Relaxed structures from a DFT study of these cases:
- Cu (Fm-3m)
- pseudomorphic Cu on Pt(111)

They can include metastable forms and reference structures, such as a clean host or a free molecule. Learned potentials proposed many of the starting structures, and made any amorphous part.

Whole layers (CuPt8), relaxed in r2SCAN+rVV10 with the first 2 atoms held:
9
Lattice="2.7759 0 0 1.3879 2.404 0 0 0 37.9" pbc="T T F"
Pt 1.388 0.801 2
Pt 2.776 1.603 4.266
Pt 0.001 0.001 6.521
Pt 1.39 0.802 8.779
Pt 2.778 1.604 11.044
Pt 0.002 0.001 13.31
Pt 1.39 0.803 15.585
Pt 2.778 1.604 17.896
Cu 0.002 0.001 19.925

Whole layers (CuPt8), relaxed in r2SCAN+rVV10 with the first 2 atoms held:
9
Lattice="2.7759 0 0 1.3879 2.404 0 0 0 37.9" pbc="T T F"
Pt 1.388 0.801 2
Pt 2.776 1.603 4.266
Pt 1.389 2.404 6.522
Pt 1.39 0.801 8.781
Pt 2.779 1.602 11.048
Pt 1.391 2.403 13.313
Pt 1.391 0.8 15.584
Pt 2.779 1.602 17.906
Cu 1.391 0.8 19.952

Whole layers (CuPt8), relaxed in PBEsol with the first 2 atoms held:
9
Lattice="2.7707 0 0 1.3854 2.3995 0 0 0 37.8295" pbc="T T F"
Pt 1.385 0.8 1.996
Pt 2.771 1.6 4.259
Pt 0 0 6.509
Pt 1.386 0.8 8.763
Pt 2.771 1.6 11.025
Pt 0.001 0 13.286
Pt 1.386 0.8 15.554
Pt 2.772 1.6 17.853
Cu 0.001 0 19.882

Whole layers (CuPt8), relaxed in rev-vdW-DF2 with the first 2 atoms held:
9
Lattice="2.7964 0 0 1.3982 2.4218 0 0 0 38.1801" pbc="T T F"
Pt 1.398 0.807 2.015
Pt 2.796 1.615 4.298
Pt 0 0 6.569
Pt 1.399 0.808 8.845
Pt 2.798 1.615 11.127
Pt 0.001 0.001 13.409
Pt 1.4 0.808 15.699
Pt 2.798 1.615 18.023
Cu 0.002 0.001 20.079

Whole layers (CuPt8), relaxed in RPBE with the first 2 atoms held:
9
Lattice="2.8235 0 0 1.4117 2.4452 0 0 0 38.5496" pbc="T T F"
Pt 1.412 0.815 2.034
Pt 2.823 1.63 4.34
Pt 0 0 6.632
Pt 1.412 0.815 8.929
Pt 2.824 1.63 11.234
Pt 0 0 13.538
Pt 1.412 0.815 15.851
Pt 2.824 1.63 18.2
Cu 0 0 20.285

Whole layers (Cu2Pt8), relaxed in r2SCAN+rVV10 with the first 2 atoms held:
10
Lattice="2.7759 0 0 1.3879 2.404 0 0 0 37.9" pbc="T T F"
Pt 1.388 0.801 2
Pt 2.776 1.603 4.266
Pt 2.775 0.001 6.521
Pt 1.386 0.804 8.78
Pt 2.774 1.606 11.045
Pt 2.774 0.004 13.311
Pt 1.386 0.806 15.587
Pt 2.774 1.608 17.896
Cu 2.774 0.005 19.958
Cu 1.386 0.807 21.802

Whole layers (Cu2Pt8), relaxed in r2SCAN+rVV10 with the first 2 atoms held:
10
Lattice="2.7759 0 0 1.3879 2.404 0 0 0 37.9" pbc="T T F"
Pt 1.388 0.801 2
Pt 2.776 1.603 4.266
Pt 1.387 2.402 6.522
Pt 1.387 0.798 8.78
Pt 2.775 1.598 11.045
Pt 1.386 2.398 13.311
Pt 1.386 0.795 15.587
Pt 2.774 1.595 17.894
Cu 1.386 2.396 19.962
Cu 2.773 1.596 21.813

Whole layers (Cu2Pt8), relaxed in PBEsol with the first 2 atoms held:
10
Lattice="2.7707 0 0 1.3854 2.3995 0 0 0 37.8295" pbc="T T F"
Pt 1.385 0.8 1.996
Pt 2.771 1.6 4.259
Pt 2.77 0.001 6.508
Pt 1.385 0.801 8.763
Pt 2.77 1.601 11.024
Pt 2.77 0.002 13.285
Pt 1.384 0.802 15.554
Pt 2.769 1.603 17.851
Cu 2.769 0.003 19.915
Cu 1.384 0.803 21.762

Whole layers (Cu2Pt8), relaxed in rev-vdW-DF2 with the first 2 atoms held:
10
Lattice="2.7964 0 0 1.3982 2.4218 0 0 0 38.1801" pbc="T T F"
Pt 1.398 0.807 2.015
Pt 2.796 1.615 4.298
Pt 2.796 0.002 6.569
Pt 1.396 0.812 8.844
Pt 2.794 1.621 11.126
Pt 2.793 0.008 13.408
Pt 1.394 0.817 15.699
Pt 2.792 1.625 18.02
Cu 2.791 0.011 20.104
Cu 1.393 0.819 21.983

Whole layers (Cu2Pt8), relaxed in RPBE with the first 2 atoms held:
10
Lattice="2.8235 0 0 1.4117 2.4452 0 0 0 38.5496" pbc="T T F"
Pt 1.412 0.815 2.034
Pt 2.823 1.63 4.34
Pt 0 0 6.632
Pt 1.413 0.813 8.93
Pt 2.825 1.628 11.234
Pt 1.414 2.442 13.538
Pt 1.413 0.811 15.852
Pt 2.825 1.626 18.198
Cu 1.413 2.442 20.317
Cu 1.413 0.812 22.25

Whole layers (Cu3Pt8), relaxed in r2SCAN+rVV10 with the first 2 atoms held:
11
Lattice="2.7759 0 0 1.3879 2.404 0 0 0 37.9" pbc="T T F"
Pt 1.388 0.801 2
Pt 2.776 1.603 4.266
Pt 0.002 0.001 6.522
Pt 1.392 0.803 8.781
Pt 2.782 1.605 11.046
Pt 0.007 0.002 13.312
Pt 1.395 0.803 15.589
Pt 2.784 1.604 17.9
Cu 0.009 0.001 19.956
Cu 1.397 0.802 21.849
Cu 2.785 1.603 23.707

Whole layers (Cu3Pt8), relaxed in r2SCAN+rVV10 with the first 2 atoms held:
11
Lattice="2.7759 0 0 1.3879 2.404 0 0 0 37.9" pbc="T T F"
Pt 1.388 0.801 2
Pt 2.776 1.603 4.266
Pt 1.39 2.404 6.522
Pt 1.392 0.801 8.781
Pt 2.781 1.603 11.047
Pt 1.394 2.404 13.312
Pt 1.395 0.801 15.589
Pt 2.784 1.601 17.9
Cu 1.396 2.402 19.956
Cu 1.396 0.799 21.854
Cu 1.396 2.402 23.719

Whole layers (Cu3Pt8), relaxed in PBEsol with the first 2 atoms held:
11
Lattice="2.7707 0 0 1.3854 2.3995 0 0 0 37.8295" pbc="T T F"
Pt 1.385 0.8 1.996
Pt 2.771 1.6 4.259
Pt 0.003 0.001 6.508
Pt 1.392 0.802 8.762
Pt 2.78 1.603 11.023
Pt 0.011 0.004 13.283
Pt 1.399 0.805 15.552
Pt 2.785 1.605 17.851
Cu 0.015 0.006 19.91
Cu 1.401 0.806 21.808
Cu 2.786 1.606 23.669

Whole layers (Cu3Pt8), relaxed in rev-vdW-DF2 with the first 2 atoms held:
11
Lattice="2.7964 0 0 1.3982 2.4218 0 0 0 38.1801" pbc="T T F"
Pt 1.398 0.807 2.015
Pt 2.796 1.615 4.298
Pt 4.192 2.421 6.569
Pt 1.392 0.806 8.845
Pt 2.788 1.612 11.127
Pt 4.184 2.419 13.409
Pt 1.386 0.804 15.7
Pt 2.783 1.612 18.023
Cu 4.181 2.419 20.104
Cu 1.385 0.804 22.025
Cu 2.783 1.612 23.919

Whole layers (Cu3Pt8), relaxed in RPBE with the first 2 atoms held:
11
Lattice="2.8235 0 0 1.4117 2.4452 0 0 0 38.5496" pbc="T T F"
Pt 1.412 0.815 2.034
Pt 2.823 1.63 4.34
Pt 0.001 0 6.632
Pt 1.413 0.815 8.929
Pt 2.825 1.631 11.233
Pt 0.002 0.001 13.537
Pt 1.414 0.816 15.851
Pt 2.826 1.631 18.199
Cu 0.003 0.001 20.315
Cu 1.415 0.816 22.295
Cu 2.827 1.631 24.243

Whole layers (CuPt8), relaxed in r2SCAN+rVV10 with the first 2 atoms held:
9
Lattice="2.7759 0 0 1.3879 2.404 0 0 0 37.9" pbc="T T F"
Pt 1.388 0.801 2
Pt 2.776 1.603 4.266
Pt 0.002 0.001 6.522
Pt 1.392 0.804 8.78
Pt 2.782 1.606 11.044
Pt 0.007 0.004 13.319
Pt 1.397 0.806 15.621
Cu 2.785 1.608 17.673
Pt 0.009 0.005 19.719

Whole layers (CuPt8), relaxed in r2SCAN+rVV10 with the first 2 atoms held:
9
Lattice="2.7759 0 0 1.3879 2.404 0 0 0 37.9" pbc="T T F"
Pt 1.388 0.801 2
Pt 2.776 1.603 4.266
Pt 0.004 0.002 6.522
Pt 1.395 0.804 8.78
Pt 2.787 1.607 11.044
Pt 0.014 0.005 13.32
Pt 1.403 0.807 15.619
Cu 2.792 1.608 17.679
Pt 1.404 0.807 19.738

Whole layers (CuPt8), relaxed in PBEsol with the first 2 atoms held:
9
Lattice="2.7707 0 0 1.3854 2.3995 0 0 0 37.8295" pbc="T T F"
Pt 1.385 0.8 1.996
Pt 2.771 1.6 4.259
Pt 0.004 0.002 6.509
Pt 1.393 0.804 8.763
Pt 2.782 1.606 11.023
Pt 0.014 0.009 13.291
Pt 1.401 0.81 15.581
Cu 2.787 1.61 17.639
Pt 0.017 0.011 19.685

Whole layers (CuPt8), relaxed in rev-vdW-DF2 with the first 2 atoms held:
9
Lattice="2.7964 0 0 1.3982 2.4218 0 0 0 38.1801" pbc="T T F"
Pt 1.398 0.807 2.015
Pt 2.796 1.615 4.298
Pt 0.001 0.001 6.569
Pt 1.401 0.809 8.844
Pt 2.801 1.617 11.123
Pt 0.006 0.004 13.414
Pt 1.406 0.812 15.728
Cu 2.806 1.62 17.806
Pt 0.01 0.006 19.875

Whole layers (CuPt8), relaxed in RPBE with the first 2 atoms held:
9
Lattice="2.8235 0 0 1.4117 2.4452 0 0 0 38.5496" pbc="T T F"
Pt 1.412 0.815 2.034
Pt 2.823 1.63 4.34
Pt 4.233 2.444 6.632
Pt 1.406 0.812 8.928
Pt 2.816 1.626 11.229
Pt 4.226 2.44 13.542
Pt 1.401 0.809 15.881
Cu 2.813 1.624 17.996
Pt 4.224 2.439 20.102
